Relaxed structures from a DFT study of these cases:
- tetrakis(tert-butoxo)hafnium adsorbed on a full inhibitor layer of trimethoxy(propyl)silane (bound by Si(nPr)(OMe)3 → SiC5H13O2* + CH2O* + ½ H2; 2.0 per nm²) on bare W(110)
- the reaction Hf(OtBu)4 → C16H35HfO4* + H* (by C-H scission; Hf(OtBu)4 = tetrakis(tert-butoxo)hafnium) at a full inhibitor layer of trimethoxy(propyl)silane (bound by Si(nPr)(OMe)3 → SiC5H13O2* + CH2O* + ½ H2; 2.0 per nm²) on bare W(110)
- the reaction Hf(OtBu)4 → Hf(OtBu)3* + OtBu* (Hf(OtBu)4 = tetrakis(tert-butoxo)hafnium) at a full inhibitor layer of trimethoxy(propyl)silane (bound by Si(nPr)(OMe)3 → SiC5H13O2* + CH2O* + ½ H2; 2.0 per nm²) on bare W(110)
- the reaction [C5H13O2Si]* + Hf(OtBu)4 → OtBu* + [C5H13O2Si]Hf(OtBu)3* (Hf(OtBu)4 = tetrakis(tert-butoxo)hafnium) at a full inhibitor layer of trimethoxy(propyl)silane (bound by Si(nPr)(OMe)3 → SiC5H13O2* + CH2O* + ½ H2; 2.0 per nm²) on bare W(110)
- tetrakis(tert-butoxo)hafnium adsorbed on a full inhibitor layer of trimethoxy(propyl)silane (bound by Si(nPr)(OMe)3 → SiC5H13O2* + CH2O* + ½ H2; 2.0 per nm²), less one molecule per cell, on bare W(110)
- the reaction Hf(OtBu)4 → C16H35HfO4* + H* (by C-H scission; Hf(OtBu)4 = tetrakis(tert-butoxo)hafnium) at a full inhibitor layer of trimethoxy(propyl)silane (bound by Si(nPr)(OMe)3 → SiC5H13O2* + CH2O* + ½ H2; 2.0 per nm²), less one molecule per cell, on bare W(110)

They can include metastable forms and reference structures, such as a clean host or a free molecule. Learned potentials proposed many of the starting structures, and made any amorphous part.

A slab (C34H81HfO13Si3W84), relaxed in r2SCAN+rVV10 with the first 42 atoms held:
216
Lattice="12.9382 0 0 -5.9863 11.47 0 0 0 32.5" pbc="T T F"
W 3.862 0.273 6
W 11.586 0.819 6
W 6.373 1.365 6
W 1.159 1.912 6
W 8.883 2.458 6
W 3.669 3.004 6
W -1.545 3.55 6
W 6.179 4.096 6
W 0.965 4.643 6
W 8.69 5.189 6
W 3.476 5.735 6
W -1.738 6.281 6
W 5.986 6.827 6
W 0.772 7.374 6
W 8.497 7.92 6
W 3.283 8.466 6
W -1.931 9.012 6
W 5.793 9.558 6
W 0.579 10.104 6
W -4.635 10.651 6
W 3.09 11.197 6
W 0 0 8.235
W 7.724 0.546 8.235
W 2.51 1.092 8.235
W 10.235 1.639 8.235
W 5.021 2.185 8.235
W -0.193 2.731 8.235
W 7.531 3.277 8.235
W 2.317 3.823 8.235
W 10.042 4.37 8.235
W 4.828 4.916 8.235
W -0.386 5.462 8.235
W 7.338 6.008 8.235
W 2.124 6.554 8.235
W -3.09 7.101 8.235
W 4.635 7.647 8.235
W -0.579 8.193 8.235
W 7.145 8.739 8.235
W 1.931 9.285 8.235
W -3.283 9.832 8.235
W 4.441 10.378 8.235
W -0.772 10.924 8.235
W 6.155 4.087 10.444
W -4.63 10.643 10.417
W 3.865 0.273 10.471
W 11.585 0.818 10.466
W 6.372 1.356 10.467
W 1.148 1.936 10.49
W 8.875 2.473 10.468
W 3.657 2.982 10.472
W -1.536 3.559 10.527
W 0.964 4.635 10.459
W 8.701 5.2 10.481
W 3.481 5.73 10.481
W -1.729 6.272 10.473
W 5.996 6.846 10.473
W 0.799 7.36 10.459
W 8.508 7.918 10.482
W 3.301 8.496 10.49
W -1.925 9 10.463
W 5.777 9.566 10.456
W 0.589 10.104 10.474
W 3.079 11.212 10.502
W 7.712 0.495 12.626
W 7.471 3.299 12.604
W 4.835 4.918 12.585
W 7.312 5.975 12.602
W 2.157 6.53 12.576
W -0.544 8.166 12.558
W -3.29 9.864 12.611
W -0.778 10.933 12.644
W 6.95 11.397 12.565
W 2.451 1.083 12.668
W 10.16 1.657 12.739
W 5.003 2.148 12.675
W -0.217 2.762 12.708
W 10.055 4.454 12.691
W -3.04 7.17 12.716
W 4.65 7.633 12.691
W 7.18 8.791 12.707
W 1.943 9.281 12.735
W 2.373 3.765 12.782
W -0.38 5.44 12.843
W 4.442 10.406 12.794
H 1.444 5.171 13.714
O 8.287 7.017 14.119
O 11.647 1.861 14.304
C -1.965 8.64 14.312
O -2.082 10.072 14.28
C 11.699 0.436 14.374
H -0.86 8.459 14.538
H 12.803 0.169 14.555
Si 9.052 2.692 14.802
O 7.408 3.193 14.808
C 7.631 8.152 14.76
O 2.514 1.018 14.881
O 4.831 2.176 14.854
O 4.459 7.674 14.888
Si 3.806 9.254 14.927
Si 3.143 2.645 14.969
O 9.821 4.199 14.979
C -0.479 5.98 15.049
O 2.103 8.941 14.99
H -0.035 6.979 15.088
H 5.723 4.235 15.242
H -1.544 6.139 15.191
H -2.459 8.228 15.203
H 11.223 0.101 15.29
H 7.213 5.202 15.306
H 6.404 0.978 15.367
H 6.828 7.755 15.378
H 8.362 8.671 15.389
H -4.445 10.772 15.394
C 6.768 4.234 15.542
H 4.072 5.752 15.452
H 0.469 10.103 15.458
H 4.802 0.275 15.693
C 5.396 1.191 15.724
H 0.369 3.307 15.707
H 2.113 5.139 15.785
H 9.235 6.017 15.792
C 1.97 0.174 15.886
C 4.492 6.664 15.88
C 1.181 9.445 15.957
C 9.587 5.042 16.125
H 6.342 9.901 16.122
H 8.718 0.793 16.181
H -1.263 3.6 16.25
H 5.524 6.483 16.189
C 0.044 5.336 16.336
H 1.193 0.703 16.448
C 9.218 1.739 16.43
H 1.67 6.725 16.419
H 0.649 8.601 16.404
H 10.279 1.488 16.546
C -0.223 3.844 16.452
C 1.51 5.651 16.532
H 6.845 4.043 16.613
H -3.234 11.307 16.573
H 5.439 1.579 16.745
H -2.432 5.157 16.683
H 3.904 6.968 16.748
C 4.247 9.762 16.704
H 1.701 9.996 16.744
H 8.843 4.596 16.775
C 3.052 2.838 16.885
H 3.881 10.773 16.89
C 5.751 9.705 17.024
H 2.027 3.089 17.158
H 3.198 1.817 17.258
H 3.971 4.762 17.316
H 6.023 8.69 17.331
O -0.63 5.991 17.447
H 3.692 9.126 17.407
H 5.038 3.404 17.533
H 0.041 3.491 17.452
H 1.833 5.35 17.531
H 7.45 6.388 17.64
H 7.638 2.584 17.654
C 4.006 3.733 17.676
H 11.923 0.251 17.793
C 8.667 2.231 17.775
H -0.79 9.373 17.889
H 9.247 3.086 18.138
C 6.155 10.696 18.108
H 7.222 10.641 18.336
H -4.306 8.47 18.366
H 8.074 0.281 18.506
H 1.391 8.181 18.608
C 7.296 6.109 18.685
H -0.212 10.848 18.691
C 8.671 1.136 18.837
H 7.278 5.018 18.758
C -0.757 9.912 18.839
H 9.684 0.773 19.031
H 6.324 6.493 19.007
H 5.603 10.515 19.035
O 9.648 6.135 19.081
H -1.782 10.151 19.129
H -1.181 2.28 19.246
C 3.684 3.719 19.168
Hf -1.35 6.153 19.211
H 2.676 4.103 19.351
C 8.477 8.193 19.413
C 8.422 6.675 19.545
H 1.956 9.634 19.459
H 0.548 2.469 19.589
H 3.722 2.7 19.564
C 1.354 8.726 19.554
H 4.386 4.33 19.741
H 8.254 1.492 19.782
H 7.548 8.652 19.757
C -0.095 9.05 19.915
C -0.434 2.317 20.043
O -0.806 7.829 20.011
H -3.633 8.59 20.004
O -0.756 4.669 20.283
H 1.795 8.098 20.33
H -0.432 1.355 20.56
H 10.045 3.232 20.815
C -0.757 3.455 21.008
C 8.232 6.268 21.004
H 8.223 5.18 21.09
H 0.37 10.704 21.24
C -0.164 9.751 21.267
H 7.292 6.657 21.403
H -1.205 9.944 21.536
C 10.793 3.258 21.611
H 9.052 6.657 21.612
H 1.284 3.723 21.651
H 0.282 9.122 22.039
C 0.303 3.554 22.099
H 10.736 2.323 22.172
H 10.554 4.083 22.283
H 0.343 2.637 22.691
H 0.079 4.39 22.765

A slab (C18H45O9Si3W84), relaxed in r2SCAN+rVV10 with the first 42 atoms held:
159
Lattice="12.9382 0 0 -5.9863 11.47 0 0 0 27.5" pbc="T T F"
W 3.862 0.273 6
W 11.586 0.819 6
W 6.373 1.365 6
W 1.159 1.912 6
W 8.883 2.458 6
W 3.669 3.004 6
W -1.545 3.55 6
W 6.179 4.096 6
W 0.965 4.643 6
W 8.69 5.189 6
W 3.476 5.735 6
W -1.738 6.281 6
W 5.986 6.827 6
W 0.772 7.374 6
W 8.497 7.92 6
W 3.283 8.466 6
W -1.931 9.012 6
W 5.793 9.558 6
W 0.579 10.104 6
W -4.635 10.651 6
W 3.09 11.197 6
W 0 0 8.235
W 7.724 0.546 8.235
W 2.51 1.092 8.235
W 10.235 1.639 8.235
W 5.021 2.185 8.235
W -0.193 2.731 8.235
W 7.531 3.277 8.235
W 2.317 3.823 8.235
W 10.042 4.37 8.235
W 4.828 4.916 8.235
W -0.386 5.462 8.235
W 7.338 6.008 8.235
W 2.124 6.554 8.235
W -3.09 7.101 8.235
W 4.635 7.647 8.235
W -0.579 8.193 8.235
W 7.145 8.739 8.235
W 1.931 9.285 8.235
W -3.283 9.832 8.235
W 4.441 10.378 8.235
W -0.772 10.924 8.235
W 0.955 4.642 10.441
W 0.81 7.382 10.444
W -4.625 10.637 10.419
W 3.872 0.273 10.482
W 11.584 0.814 10.459
W 6.371 1.36 10.486
W 1.148 1.923 10.477
W 8.871 2.471 10.476
W 3.663 2.983 10.476
W -1.55 3.531 10.488
W 6.161 4.091 10.461
W 8.694 5.2 10.483
W 3.484 5.735 10.475
W -1.732 6.28 10.462
W 5.992 6.844 10.48
W 8.505 7.915 10.494
W 3.3 8.495 10.499
W -1.926 9.001 10.474
W 5.777 9.566 10.453
W 0.582 10.107 10.493
W 3.075 11.212 10.5
W 7.707 0.511 12.644
W 7.49 3.312 12.644
W 4.817 4.928 12.594
W -0.354 5.428 12.601
W 7.346 5.98 12.628
W 2.122 6.522 12.583
W -0.526 8.123 12.599
W -3.285 9.841 12.624
W 6.957 11.393 12.564
W 2.462 1.069 12.668
W 10.192 1.635 12.732
W 4.988 2.177 12.709
W -0.203 2.766 12.685
W 2.316 3.815 12.701
W 10.094 4.433 12.656
W -3.029 7.144 12.741
W 4.635 7.63 12.701
W 7.175 8.783 12.703
W 1.942 9.299 12.749
W -0.783 10.928 12.676
W 4.445 10.412 12.789
O 8.382 6.817 14.225
O 11.675 1.904 14.318
C -1.928 8.549 14.348
O -2.031 9.99 14.287
C 11.709 0.477 14.377
H 12.817 0.187 14.535
H -0.824 8.327 14.599
C 7.648 7.983 14.718
Si 9.154 2.718 14.801
O 2.55 1.011 14.861
Si 2.94 2.721 14.86
O 7.544 3.301 14.875
O 9.976 4.228 14.896
O 4.467 7.68 14.91
Si 3.845 9.282 14.924
O 4.669 2.458 14.965
O 2.144 8.989 15.003
H 6.297 4.892 15.185
H -2.455 8.168 15.23
H 11.25 0.143 15.303
H 6.825 7.6 15.327
H -0.957 4.311 15.424
H 4.106 5.716 15.376
H 8.318 8.568 15.363
H -4.173 10.672 15.452
H 0.513 10.112 15.569
H 4.817 0.527 15.73
C 7.074 4.351 15.732
H 6.295 1.517 15.777
C -1.935 4.638 15.795
H -1.953 5.729 15.842
C 2.026 0.178 15.884
C 5.214 1.529 15.911
C 4.095 6.694 15.862
H 7.885 5.041 15.97
C 1.218 9.402 16.007
H 6.409 9.927 16.101
H 1.717 5.156 16.207
H 3.082 6.886 16.219
H 1.106 0.6 16.299
H 8.989 0.887 16.356
H 0.677 8.523 16.368
C 9.415 1.89 16.476
H 1.193 2.696 16.452
H 10.495 1.742 16.6
C 2.208 3.105 16.572
H 6.651 3.911 16.636
H 2.761 0.067 16.686
H 4.798 6.711 16.702
C 4.321 9.774 16.698
H -2.118 4.219 16.787
H 1.741 9.871 16.842
H 4.966 1.854 16.928
H 3.997 10.795 16.914
C 2.068 4.542 17.044
C 5.824 9.648 16.984
H 6.072 8.599 17.165
H 2.682 2.49 17.35
H 3.05 4.93 17.331
H 3.763 9.137 17.397
H 7.744 2.412 17.733
C 8.832 2.52 17.747
H 9.023 3.597 17.781
H 12.073 0.083 17.985
H 0.111 4.346 17.952
C 1.112 4.69 18.223
C 6.27 10.491 18.173
H 7.335 10.365 18.38
H 1.034 5.73 18.548
H 9.212 0.794 19.007
C 9.388 1.873 19.011
H 10.468 2.025 19.083
H 1.441 4.095 19.079
H 5.716 10.22 19.076
H 8.93 2.286 19.912

A slab (C28H66HfO10Si2W84), relaxed in r2SCAN+rVV10 with the first 42 atoms held:
191
Lattice="12.9382 0 0 -5.9863 11.47 0 0 0 30" pbc="T T F"
W 3.862 0.273 6
W 11.586 0.819 6
W 6.373 1.365 6
W 1.159 1.912 6
W 8.883 2.458 6
W 3.669 3.004 6
W -1.545 3.55 6
W 6.179 4.096 6
W 0.965 4.643 6
W 8.69 5.189 6
W 3.476 5.735 6
W -1.738 6.281 6
W 5.986 6.827 6
W 0.772 7.374 6
W 8.497 7.92 6
W 3.283 8.466 6
W -1.931 9.012 6
W 5.793 9.558 6
W 0.579 10.104 6
W -4.635 10.651 6
W 3.09 11.197 6
W 0 0 8.235
W 7.724 0.546 8.235
W 2.51 1.092 8.235
W 10.235 1.639 8.235
W 5.021 2.185 8.235
W -0.193 2.731 8.235
W 7.531 3.277 8.235
W 2.317 3.823 8.235
W 10.042 4.37 8.235
W 4.828 4.916 8.235
W -0.386 5.462 8.235
W 7.338 6.008 8.235
W 2.124 6.554 8.235
W -3.09 7.101 8.235
W 4.635 7.647 8.235
W -0.579 8.193 8.235
W 7.145 8.739 8.235
W 1.931 9.285 8.235
W -3.283 9.832 8.235
W 4.441 10.378 8.235
W -0.772 10.924 8.235
W 6.012 6.814 10.449
W 3.863 0.279 10.499
W 11.576 0.816 10.465
W 6.373 1.354 10.472
W 1.155 1.928 10.472
W 8.881 2.451 10.463
W 3.678 2.993 10.48
W -1.547 3.545 10.475
W 6.181 4.101 10.488
W 0.964 4.665 10.451
W 8.708 5.195 10.495
W 3.487 5.73 10.486
W -1.738 6.291 10.465
W 0.804 7.374 10.452
W 8.495 7.912 10.491
W 3.269 8.454 10.477
W -1.943 9.009 10.473
W 5.783 9.554 10.464
W 0.56 10.108 10.474
W -4.649 10.659 10.455
W 3.082 11.184 10.474
W 7.718 0.556 12.611
W 10.229 1.607 12.637
W -0.198 2.725 12.62
W 7.568 3.256 12.613
W 10.078 4.347 12.609
W 4.835 4.928 12.648
W -0.368 5.435 12.595
W 4.596 7.661 12.645
W -0.548 8.135 12.595
W 7.171 8.756 12.646
W 4.465 10.385 12.632
W 6.934 11.464 12.602
W 2.439 1.096 12.702
W 5.038 2.167 12.722
W 2.336 3.833 12.676
W 7.361 5.994 12.744
W 2.129 6.515 12.749
W -3.05 7.166 12.739
W 1.913 9.315 12.677
W -3.324 9.838 12.661
W -0.798 10.93 12.668
O -2.053 10.013 14.298
O 8.544 6.568 14.413
C -1.946 8.565 14.353
C 7.409 7.386 14.505
H -0.827 8.361 14.578
H 7.684 8.481 14.667
Si 3.104 2.805 14.819
Si 3.475 7.985 14.832
O 2.288 9.277 14.807
O 2.493 1.152 14.925
O 4.781 2.33 14.88
H 10.312 3.78 14.995
O 2.318 6.698 14.979
H 6.737 7.062 15.302
H -2.437 8.177 15.251
H -4.989 11.324 15.447
H 0.522 1.568 15.482
H 2.356 11.174 15.615
C 1.333 0.861 15.706
H 6.375 1.34 15.683
H 7.891 3.303 15.654
H -2.731 5.407 15.74
H 0.611 5.81 15.672
H 0.774 10.352 15.66
H 4.823 0.45 15.769
C 1.849 10.215 15.783
C 5.304 1.428 15.863
C 10.44 4.358 15.927
C 1.247 6.663 15.919
H 0.654 7.578 15.868
H 4.562 10.35 15.859
H 6.015 9.422 15.99
H -1.447 4.258 16.214
H 3.805 5.369 16.274
H 9.794 1.727 16.389
H 7.799 4.921 16.358
C 4.262 8.291 16.523
C 5.062 9.605 16.495
C 2.863 3.457 16.574
C 8.064 3.883 16.569
H 1.847 3.853 16.678
H 1.586 0.906 16.768
H 4.905 4.135 16.824
H 4.911 7.451 16.791
H -0.83 9.074 16.838
H 2.069 9.846 16.786
H 5.123 1.842 16.859
H 1.656 6.546 16.927
H -3.267 9.624 16.903
C 9.523 3.784 16.997
C 3.889 4.524 16.962
C 9.9 2.336 17.292
H 2.933 2.611 17.273
H 3.484 8.33 17.298
H 7.413 3.496 17.358
H 10.938 2.273 17.623
H 5.876 11.157 17.773
C -0.744 9.25 17.911
C 5.314 10.224 17.864
C -3.173 9.829 17.972
H 9.258 1.924 18.074
H -0.442 10.289 18.066
H -2.936 10.889 18.094
O 9.701 4.555 18.176
H 0.035 8.596 18.313
C 3.71 4.991 18.4
H 6.979 5.966 18.439
O -2.402 7.597 18.366
H 4.374 10.456 18.373
H 7.541 7.649 18.502
H -4.134 9.633 18.453
H 5.882 9.552 18.509
H 0.24 4.72 18.554
H 2.703 5.382 18.561
C -2.078 8.964 18.589
H 4.421 5.773 18.664
H 5.855 7.268 18.859
C 6.88 6.915 18.974
H 3.851 4.163 19.102
H -0.573 3.339 19.31
C 0.214 4.084 19.445
Hf -2.826 5.991 19.379
H 1.174 3.571 19.523
H 0.974 6.673 19.972
C -1.972 9.214 20.092
H -1.73 10.258 20.302
C 7.243 6.74 20.447
H 6.616 4.676 20.527
O -1.337 5.551 20.524
O 8.618 6.405 20.543
H -1.188 8.585 20.524
H -2.917 8.973 20.585
C -0.076 4.927 20.684
H 7.587 8.853 20.742
C 0.968 6.027 20.853
H 1.968 5.608 20.983
H 5.363 5.821 21.035
C 6.433 5.606 21.069
C 7.019 8.044 21.207
H 5.963 8.321 21.208
H 0.727 6.637 21.725
H -0.888 3.268 21.802
C -0.136 4.048 21.929
H 0.83 3.574 22.117
H 6.729 5.464 22.11
H 7.355 7.937 22.239
H -0.406 4.65 22.797

A slab (C28H66HfO10Si2W84), relaxed in r2SCAN+rVV10 with the first 42 atoms held:
191
Lattice="12.9382 0 0 -5.9863 11.47 0 0 0 30" pbc="T T F"
W 3.862 0.273 6
W 11.586 0.819 6
W 6.373 1.365 6
W 1.159 1.912 6
W 8.883 2.458 6
W 3.669 3.004 6
W -1.545 3.55 6
W 6.179 4.096 6
W 0.965 4.643 6
W 8.69 5.189 6
W 3.476 5.735 6
W -1.738 6.281 6
W 5.986 6.827 6
W 0.772 7.374 6
W 8.497 7.92 6
W 3.283 8.466 6
W -1.931 9.012 6
W 5.793 9.558 6
W 0.579 10.104 6
W -4.635 10.651 6
W 3.09 11.197 6
W 0 0 8.235
W 7.724 0.546 8.235
W 2.51 1.092 8.235
W 10.235 1.639 8.235
W 5.021 2.185 8.235
W -0.193 2.731 8.235
W 7.531 3.277 8.235
W 2.317 3.823 8.235
W 10.042 4.37 8.235
W 4.828 4.916 8.235
W -0.386 5.462 8.235
W 7.338 6.008 8.235
W 2.124 6.554 8.235
W -3.09 7.101 8.235
W 4.635 7.647 8.235
W -0.579 8.193 8.235
W 7.145 8.739 8.235
W 1.931 9.285 8.235
W -3.283 9.832 8.235
W 4.441 10.378 8.235
W -0.772 10.924 8.235
W 6.011 6.815 10.449
W 0.805 7.374 10.45
W 3.863 0.28 10.499
W 11.577 0.816 10.466
W 6.373 1.354 10.472
W 1.154 1.927 10.472
W 8.881 2.452 10.463
W 3.677 2.993 10.48
W -1.547 3.545 10.476
W 6.18 4.101 10.486
W 0.964 4.664 10.452
W 8.708 5.195 10.492
W 3.486 5.73 10.485
W -1.737 6.291 10.465
W 8.495 7.913 10.49
W 3.27 8.455 10.478
W -1.942 9.01 10.473
W 5.782 9.554 10.464
W 0.563 10.108 10.475
W -4.647 10.66 10.455
W 3.083 11.184 10.475
W 7.718 0.555 12.613
W 10.228 1.611 12.64
W -0.201 2.723 12.628
W 7.569 3.257 12.612
W 10.074 4.349 12.606
W 4.833 4.928 12.644
W -0.372 5.433 12.597
W 4.594 7.661 12.65
W -0.546 8.135 12.592
W 7.171 8.759 12.643
W 4.462 10.386 12.633
W 6.932 11.467 12.604
W 2.439 1.094 12.706
W 5.041 2.17 12.721
W 2.334 3.829 12.676
W 7.361 5.991 12.739
W 2.128 6.515 12.745
W -3.052 7.164 12.736
W 1.915 9.315 12.683
W -3.322 9.837 12.66
W -0.796 10.932 12.669
C -1.933 8.572 14.337
O -2.046 10.016 14.297
O 8.538 6.577 14.412
C 7.395 7.383 14.492
H -0.818 8.366 14.574
H 7.657 8.485 14.651
Si 3.096 2.787 14.818
Si 3.473 7.956 14.843
O 2.316 9.27 14.818
O 2.532 1.12 14.921
O 4.785 2.347 14.875
O 2.3 6.677 14.963
H 10.136 4.036 15.132
H -2.439 8.174 15.217
H 6.726 7.065 15.294
H -4.859 11.198 15.449
H 0.586 1.414 15.622
H 0.581 5.791 15.635
H 4.93 0.46 15.733
H 6.419 1.456 15.716
H 7.616 3.826 15.701
H 0.685 10.117 15.732
H 2.157 11.122 15.701
C 1.436 0.732 15.751
H 0.63 7.561 15.832
C 1.772 10.105 15.836
C 5.338 1.467 15.861
C 1.218 6.642 15.891
H 9.29 1.884 16.132
C 10.292 4.437 16.146
H -2.76 5.522 16.107
H 5.94 9.39 16.093
H 3.822 5.34 16.22
H 4.476 10.306 16.279
H -1.626 4.181 16.441
C 2.845 3.457 16.565
C 4.233 8.158 16.561
H 1.836 3.872 16.657
C 7.856 4.184 16.708
H 7.732 5.27 16.713
H -3.856 9.302 16.72
C 5.033 9.46 16.703
H 1.757 0.724 16.797
H 4.897 4.099 16.796
H 4.885 7.301 16.766
H -3.802 7.525 16.769
H 2.053 9.729 16.822
H 5.098 1.847 16.858
C 3.892 4.512 16.93
H 1.614 6.519 16.903
C 9.453 2.299 17.132
C 9.282 3.815 17.102
H -1.275 7.624 17.231
H -1.33 9.399 17.182
H 2.898 2.623 17.279
H 3.445 8.113 17.327
H 7.152 3.744 17.419
C -3.913 8.428 17.375
H 10.466 2.038 17.451
H 8.741 1.849 17.829
H 8.036 8.406 17.838
C -1.441 8.524 17.829
C 5.395 9.774 18.149
H 6.028 10.662 18.222
O 9.527 4.331 18.399
C 3.743 5.022 18.357
H 0.001 4.501 18.534
H 2.768 5.492 18.509
C -2.833 8.475 18.454
H 4.512 5.754 18.609
H -0.68 8.563 18.613
H 5.928 8.939 18.611
H 4.496 9.955 18.745
H -2.963 10.608 18.817
H 3.821 4.199 19.074
O -2.928 7.295 19.221
H -0.45 2.979 19.321
H 1.243 3.517 19.326
C 0.205 3.851 19.391
H 6.706 6.465 19.433
C -3.05 9.672 19.374
H -4.044 9.626 19.822
Hf 9.874 5.496 19.878
H 0.576 6.508 19.901
H 6.422 4.046 20.059
H -2.307 9.671 20.174
C 6.566 6.748 20.481
H 5.508 6.968 20.638
C -0.056 4.599 20.696
O -1.419 4.971 20.743
H 7.143 7.656 20.672
H 1.852 5.637 20.774
C 0.786 5.871 20.765
C 6.286 4.332 21.105
O 8.421 5.392 21.153
H 5.218 4.453 21.296
C 7.045 5.623 21.397
H 6.666 3.526 21.735
H 0.543 6.429 21.671
H -0.4 2.809 21.852
H 1.275 3.39 21.912
C 0.229 3.701 21.895
H 0.007 4.233 22.822
C 6.888 6.022 22.861
H 5.839 6.2 23.108
H 7.454 6.933 23.062
H 7.27 5.231 23.506

A slab (C12H30O6Si2W84), relaxed in r2SCAN+rVV10 with the first 42 atoms held:
134
Lattice="12.9382 0 0 -5.9863 11.47 0 0 0 27.5" pbc="T T F"
W 3.862 0.273 6
W 11.586 0.819 6
W 6.373 1.365 6
W 1.159 1.912 6
W 8.883 2.458 6
W 3.669 3.004 6
W -1.545 3.55 6
W 6.179 4.096 6
W 0.965 4.643 6
W 8.69 5.189 6
W 3.476 5.735 6
W -1.738 6.281 6
W 5.986 6.827 6
W 0.772 7.374 6
W 8.497 7.92 6
W 3.283 8.466 6
W -1.931 9.012 6
W 5.793 9.558 6
W 0.579 10.104 6
W -4.635 10.651 6
W 3.09 11.197 6
W 0 0 8.235
W 7.724 0.546 8.235
W 2.51 1.092 8.235
W 10.235 1.639 8.235
W 5.021 2.185 8.235
W -0.193 2.731 8.235
W 7.531 3.277 8.235
W 2.317 3.823 8.235
W 10.042 4.37 8.235
W 4.828 4.916 8.235
W -0.386 5.462 8.235
W 7.338 6.008 8.235
W 2.124 6.554 8.235
W -3.09 7.101 8.235
W 4.635 7.647 8.235
W -0.579 8.193 8.235
W 7.145 8.739 8.235
W 1.931 9.285 8.235
W -3.283 9.832 8.235
W 4.441 10.378 8.235
W -0.772 10.924 8.235
W 6.01 6.815 10.447
W 3.864 0.279 10.497
W 11.578 0.817 10.467
W 6.374 1.355 10.471
W 1.155 1.927 10.471
W 8.882 2.452 10.462
W 3.677 2.993 10.479
W -1.548 3.545 10.476
W 6.18 4.101 10.486
W 0.962 4.663 10.453
W 8.707 5.196 10.492
W 3.485 5.73 10.484
W -1.737 6.29 10.466
W 0.803 7.374 10.453
W 8.495 7.912 10.491
W 3.269 8.455 10.476
W -1.941 9.009 10.474
W 5.783 9.554 10.463
W 0.562 10.107 10.474
W -4.646 10.659 10.455
W 3.084 11.184 10.476
W 7.718 0.555 12.611
W 10.229 1.616 12.644
W -0.202 2.723 12.632
W 7.575 3.259 12.613
W 10.072 4.347 12.601
W 4.833 4.93 12.642
W -0.377 5.433 12.604
W 4.595 7.661 12.642
W -0.548 8.135 12.597
W 7.172 8.754 12.645
W 4.462 10.385 12.63
W 6.934 11.466 12.603
W 2.445 1.094 12.704
W 5.041 2.171 12.714
W 2.334 3.826 12.679
W 7.361 5.994 12.744
W 2.125 6.512 12.742
W -3.047 7.163 12.745
W 1.914 9.316 12.684
W -3.321 9.835 12.657
W -0.794 10.932 12.668
O -2.043 10.024 14.29
O 8.556 6.563 14.409
C -1.94 8.58 14.36
C 7.417 7.373 14.504
H -0.825 8.374 14.586
H 7.681 8.473 14.66
Si 3.098 2.794 14.827
Si 3.47 7.953 14.831
O 2.315 9.263 14.822
O 2.557 1.119 14.911
O 4.793 2.377 14.865
O 2.302 6.675 14.959
H 6.753 7.05 15.306
H -2.442 8.2 15.254
H -4.717 11.111 15.492
H 0.595 1.285 15.602
H 6.454 1.513 15.677
H 0.633 5.732 15.673
H 5.751 9.52 15.727
H 2.184 11.101 15.737
H 4.974 0.507 15.75
C 1.495 0.676 15.757
H 0.6 7.506 15.821
H 0.698 10.117 15.752
C 5.377 1.519 15.852
C 1.232 6.617 15.899
C 1.785 10.088 15.855
H 3.716 5.365 16.307
C 4.298 8.132 16.519
C 2.852 3.42 16.595
H 4.956 7.265 16.644
C 5.124 9.42 16.622
H 4.461 10.292 16.601
H 1.825 3.783 16.714
H 1.814 0.733 16.8
H 5.159 1.914 16.846
H 4.873 4.165 16.804
H 2.063 9.687 16.831
H 1.646 6.541 16.908
C 3.85 4.515 16.978
H 2.957 2.571 17.284
H 3.574 8.072 17.343
H 6.716 8.647 17.871
C 5.999 9.472 17.868
H 6.563 10.407 17.92
C 3.712 4.958 18.43
H 2.703 5.325 18.637
H 4.417 5.755 18.678
H 5.4 9.392 18.778
H 3.897 4.123 19.112
